Relaxed surfaces of Mn2ZrRu3 (P-3m1)

Miller indices refer to the conventional cell with roughly a = 5.6 Å, c = 6.7 Å. A slab's termination, or an adsorbate's site, needn't be the most stable one. Unless it was free, the lattice is the bulk crystal's, which may come from another functional.

A (0001) slab (16 Mn, 24 Ru and 8 Zr atoms), relaxed in r2SCAN:
48
Lattice="5.5324 0 0 0 9.6673 0 0 0 26.7625" pbc="T T F"
Zr 2.655 1.542 7.478
Zr 5.422 6.376 7.478
Ru 5.47 1.631 8.011
Ru 1.479 4.028 7.981
Ru 4.205 3.963 8.013
Ru 2.704 6.465 8.011
Ru 1.439 8.797 8.013
Ru 4.246 8.862 7.981
Mn 0.06 0.006 10.004
Mn 2.808 0.021 9.988
Mn 1.362 2.431 10.011
Mn 4.071 2.379 10.025
Mn 2.826 4.84 10.004
Mn 0.042 4.854 9.988
Mn 1.305 7.213 10.025
Mn 4.129 7.265 10.011
Ru 1.373 0.844 12.083
Ru 2.742 3.335 12.142
Ru 4.139 5.678 12.083
Ru 5.508 8.168 12.142
Ru 4.229 0.802 12.154
Ru 1.463 5.636 12.154
Zr 5.503 3.255 12.515
Zr 2.737 8.089 12.515
Zr 2.737 1.642 14.248
Zr 5.503 6.476 14.248
Ru 5.508 1.562 14.621
Ru 1.463 4.095 14.608
Ru 2.742 6.396 14.621
Ru 4.229 8.929 14.608
Ru 4.139 4.053 14.679
Ru 1.373 8.886 14.679
Mn 1.305 2.518 16.737
Mn 4.071 7.352 16.737
Mn 2.808 0.043 16.775
Mn 0.06 0.058 16.758
Mn 4.129 2.466 16.752
Mn 0.042 4.876 16.775
Mn 2.826 4.891 16.758
Mn 1.362 7.299 16.752
Ru 1.439 0.934 18.749
Ru 4.205 5.768 18.749
Ru 4.246 0.869 18.782
Ru 2.704 3.266 18.751
Ru 1.479 5.702 18.782
Ru 5.47 8.099 18.751
Zr 5.422 3.355 19.285
Zr 2.655 8.189 19.285

A (10-11) slab (16 Mn, 24 Ru and 8 Zr atoms), relaxed in r2SCAN:
48
Lattice="5.5324 0 0 2.7662 8.3326 0 0 0 30.5873" pbc="T T F"
Mn 6.34 4.443 7.765
Zr 3.567 6.33 8.25
Ru 6.33 6.833 8.233
Ru 2.046 0.492 9.014
Ru 5.005 0.508 8.99
Mn 3.573 2.717 9.369
Mn 6.344 2.634 9.475
Ru 2.19 4.922 9.936
Ru 4.936 4.911 9.917
Zr 6.317 7.089 10.751
Ru 3.548 7.289 10.821
Mn 2.123 1.276 11.438
Mn 4.864 1.259 11.445
Ru 3.517 3.547 11.849
Zr 6.281 3.801 12.178
Ru 2.239 5.969 12.764
Ru 4.892 6.002 12.816
Mn 3.569 8.166 13.352
Mn 6.33 8.185 13.428
Ru 2.124 2.016 13.924
Ru 5.002 2.042 13.979
Zr 3.505 4.231 14.472
Ru 6.27 4.491 14.794
Mn 4.843 6.743 15.329
Mn 7.608 6.767 15.297
Ru 0.737 0.685 15.833
Zr 3.503 0.946 16.155
Ru 5 3.135 16.651
Ru 2.122 3.161 16.699
Mn 3.563 5.324 17.199
Mn 6.333 5.343 17.274
Ru 7.657 7.506 17.811
Ru 5.005 7.541 17.866
Zr 0.747 1.376 18.449
Ru 3.517 1.631 18.776
Mn 2.123 3.9 19.188
Mn 4.864 3.918 19.184
Ru 6.314 6.219 19.806
Zr 3.551 6.418 19.876
Ru 2.187 0.252 20.688
Ru 4.932 0.262 20.706
Mn 6.341 2.539 21.151
Mn 3.57 2.457 21.258
Ru 2.038 4.683 21.612
Ru 5.001 4.665 21.64
Ru 3.559 6.671 22.395
Zr 6.329 7.179 22.376
Mn 0.8 0.729 22.86

A (10-12) slab (32 Mn, 48 Ru and 16 Zr atoms, net moment 3.7 μB), relaxed in r2SCAN with the first 36 atoms held:
96
Lattice="11.1384 0 0 -0.0184 11.7079 0 0 0 26.06" pbc="T T F"
Zr 5.556 4.022 11.432
Zr 11.125 4.022 11.432
Ru 2.747 7.901 11.52
Ru 8.316 7.901 11.52
Mn 2.766 11.654 11.636
Mn 8.336 11.654 11.636
Mn 0.025 0.036 11.695
Mn 5.594 0.036 11.695
Ru 2.792 3.936 11.804
Ru 8.361 3.936 11.804
Zr 5.527 7.633 11.869
Zr 11.096 7.633 11.869
Mn 4.104 1.939 13.03
Mn 9.673 1.939 13.03
Ru 1.28 9.851 12.953
Ru 4.23 9.873 13.014
Ru 6.849 9.851 12.953
Ru 9.799 9.873 13.014
Mn 1.394 1.991 13.072
Mn 6.963 1.991 13.072
Ru 1.418 5.738 13.12
Ru 6.988 5.738 13.12
Ru 4.159 5.742 13.182
Ru 9.728 5.742 13.182
Zr 2.735 7.948 14.197
Zr 8.304 7.948 14.197
Ru 5.513 0.119 14.285
Ru 11.082 0.119 14.285
Mn 5.533 3.872 14.401
Mn 11.102 3.872 14.401
Mn 2.773 3.962 14.46
Mn 8.342 3.962 14.46
Ru 5.54 7.861 14.569
Ru 11.109 7.861 14.569
Zr 2.706 11.558 14.634
Zr 8.275 11.558 14.634
Mn 2.568 6.217 7.636
Ru 1.436 9.789 7.826
Mn 10.947 5.559 7.874
Ru 4.264 9.833 7.856
Ru 6.998 9.775 7.85
Ru 9.79 9.854 7.872
Mn 5.495 5.003 8.329
Zr 2.827 0.167 8.633
Zr 8.378 0.235 8.639
Ru 5.614 2.482 8.612
Mn 5.573 7.772 8.775
Mn 0.088 7.927 8.837
Ru 11.072 3.391 8.937
Mn 8.449 7.868 8.92
Ru 5.638 11.672 9.011
Zr 8.317 3.946 9.108
Mn 2.889 8.234 9.122
Ru 0.012 11.661 9.123
Zr 2.786 3.732 9.185
Ru 1.387 5.912 9.929
Ru 9.717 5.913 10.122
Ru 4.029 6.016 10.136
Ru 6.993 6.008 10.189
Mn 1.36 9.847 10.328
Mn 6.976 9.771 10.295
Mn 9.749 9.851 10.336
Ru 1.458 1.758 10.436
Ru 9.722 1.808 10.401
Mn 4.236 9.909 10.373
Ru 4.158 1.778 10.459
Ru 7.07 1.846 10.478
Ru 9.683 2.117 15.724
Mn 1.213 5.829 15.736
Mn 6.774 5.796 15.724
Ru 1.396 2.115 15.809
Ru 4.051 2.066 15.81
Ru 6.919 2.14 15.773
Mn 9.744 5.84 15.784
Mn 4.176 5.887 15.812
Ru 1.322 9.664 15.899
Ru 4.096 9.644 15.969
Ru 6.893 9.693 15.962
Ru 9.697 9.702 15.953
Zr 11.127 0.008 16.957
Ru 8.262 4.137 16.975
Ru 2.704 4.18 16.97
Zr 5.514 11.691 16.958
Ru 2.765 0.099 17.117
Ru 8.335 0.379 17.119
Mn 8.237 7.588 17.139
Mn 5.501 7.85 17.201
Mn 11.032 7.861 17.219
Mn 2.671 7.859 17.302
Zr 5.431 3.647 17.416
Zr 11.029 3.654 17.407
Ru 6.797 5.834 18.218
Ru 1.239 5.865 18.211
Mn 8.317 9.888 18.163
Ru 4.084 5.931 18.286
Ru 9.661 5.918 18.274

A (01-11) slab (16 Mn, 24 Ru and 8 Zr atoms), relaxed in r2SCAN:
48
Lattice="5.5324 0 0 -2.7662 8.2588 0 0 0 30.7362" pbc="T T F"
Mn 2.838 1.532 7.439
Ru 1.346 3.814 7.9
Ru 4.119 3.832 7.931
Zr -0.105 5.899 9.055
Zr 2.684 8.04 9.428
Ru 2.641 5.324 9.511
Ru 2.694 0.217 9.562
Mn -0.012 2.79 9.645
Mn 2.743 2.787 9.763
Ru 1.346 1.41 11.404
Ru 4.077 1.441 11.416
Mn 1.178 4.28 11.41
Ru -1.358 6.851 11.381
Ru 1.242 6.921 11.364
Mn 4.008 4.254 11.471
Zr -0.072 0.255 13.31
Ru -0.139 2.983 13.345
Mn -0.018 5.625 13.371
Mn 2.734 5.622 13.387
Ru -0.075 8.185 13.402
Zr 2.628 2.624 13.557
Ru 1.295 4.394 15.235
Ru -1.372 4.268 15.257
Mn -1.491 6.954 15.356
Mn 1.275 7.007 15.383
Ru 1.295 1.308 15.503
Ru 4.161 1.434 15.482
Zr 2.627 3.078 17.181
Ru 2.692 5.776 17.337
Mn -0.018 0.077 17.368
Mn 2.734 0.08 17.351
Ru -0.139 2.719 17.394
Zr -0.072 5.447 17.429
Mn 1.179 1.422 19.328
Mn 4.008 1.448 19.267
Ru 1.346 4.292 19.334
Ru 4.077 4.261 19.323
Ru -1.524 7.04 19.375
Ru 1.408 7.11 19.358
Mn 2.744 2.915 20.976
Mn -0.011 2.912 21.093
Ru 2.641 0.378 21.228
Ru 2.693 5.485 21.176
Zr -0.083 5.921 21.311
Zr 2.661 8.063 21.683
Ru 1.346 1.888 22.838
Ru 4.119 1.87 22.808
Mn 2.837 4.17 23.3
